Relaxed structures: In0.5625Al0.4375As/InP on In0.5625Al0.4375As(001)

Each layer is strained to the substrate's lattice, and an alloy is one quasirandom cell.

A superlattice of the two layers (Al11As24In37P24), relaxed in r2SCAN:
96
Lattice="8.3467 0 0 0 8.3467 0 0 0 35.2762" pbc="T T T"
Al 4.192 4.189 0.761
In 8.325 4.186 0.763
In 4.194 8.332 0.812
In 8.323 8.33 0.812
As 2.184 4.265 2.183
As 6.16 4.171 2.262
As 6.258 0.005 2.436
As 2.085 8.258 2.356
In 2.102 2.143 3.733
Al 6.243 2.141 3.704
Al 2.102 6.204 3.689
Al 6.244 6.208 3.686
As 8.343 6.141 5.028
As 4.176 6.153 5.053
As 4.293 2.186 5.183
As 8.228 2.194 5.156
Al 4.207 4.209 6.568
Al 8.312 4.207 6.563
In 4.21 8.305 6.568
In 8.303 8.305 6.566
As 2.087 4.179 7.861
As 6.259 4.292 7.979
As 2.093 0.004 8.072
As 6.246 8.242 8.192
In 2.11 2.156 9.544
In 6.241 2.152 9.544
In 2.109 6.199 9.545
Al 6.244 6.204 9.543
As 4.289 6.132 11.043
As 8.238 6.228 10.955
As 0.002 2.104 11.076
As 4.177 2.205 11.163
In 4.212 8.306 12.544
Al 4.211 4.208 12.589
In 8.308 4.208 12.604
In 8.304 8.3 12.554
As 2.189 4.297 13.999
As 6.154 4.178 14.129
As 2.088 8.228 14.063
As 6.254 8.343 14.193
In 2.105 2.105 15.461
Al 6.24 2.102 15.505
Al 2.106 6.245 15.495
Al 6.241 6.247 15.514
As 0.004 6.243 16.824
As 4.265 2.086 16.945
As 8.256 2.103 16.901
As 4.169 6.262 16.868
In 8.334 8.326 18.435
In 4.185 4.196 18.487
In 8.334 4.196 18.472
In 4.186 8.326 18.479
P 2.082 4.176 19.932
P 2.075 8.343 19.916
P 6.271 8.329 19.947
P 6.264 4.191 19.963
In 2.083 2.083 21.399
In 6.264 2.083 21.405
In 2.083 6.264 21.408
In 6.264 6.264 21.439
P 0.002 2.085 22.879
P 4.172 2.084 22.873
P 0.008 6.262 22.893
P 4.165 6.263 22.887
In 0.003 0.003 24.356
In 4.171 0.003 24.355
In 0.003 4.17 24.354
In 4.171 4.17 24.352
P 2.087 0.002 25.826
P 6.261 0.001 25.823
P 2.086 4.172 25.827
P 6.261 4.173 25.823
In 2.084 2.085 27.295
In 6.263 2.085 27.295
In 2.084 6.262 27.296
In 6.263 6.262 27.296
P 0.002 2.079 28.772
P 4.172 2.086 28.756
P 0.001 6.267 28.776
P 4.173 6.261 28.761
In 4.171 0.003 30.228
In 0.004 4.17 30.233
In 4.171 4.17 30.223
In 0.003 0.003 30.263
P 2.107 0.003 31.729
P 6.24 0.011 31.714
P 2.091 4.169 31.702
P 6.256 4.163 31.687
In 6.237 6.248 33.147
In 2.112 2.099 33.196
In 6.236 2.099 33.188
In 2.112 6.247 33.181
P 8.344 2.072 34.624
P 8.33 6.272 34.587
P 4.177 2.18 34.72
P 4.194 6.166 34.684
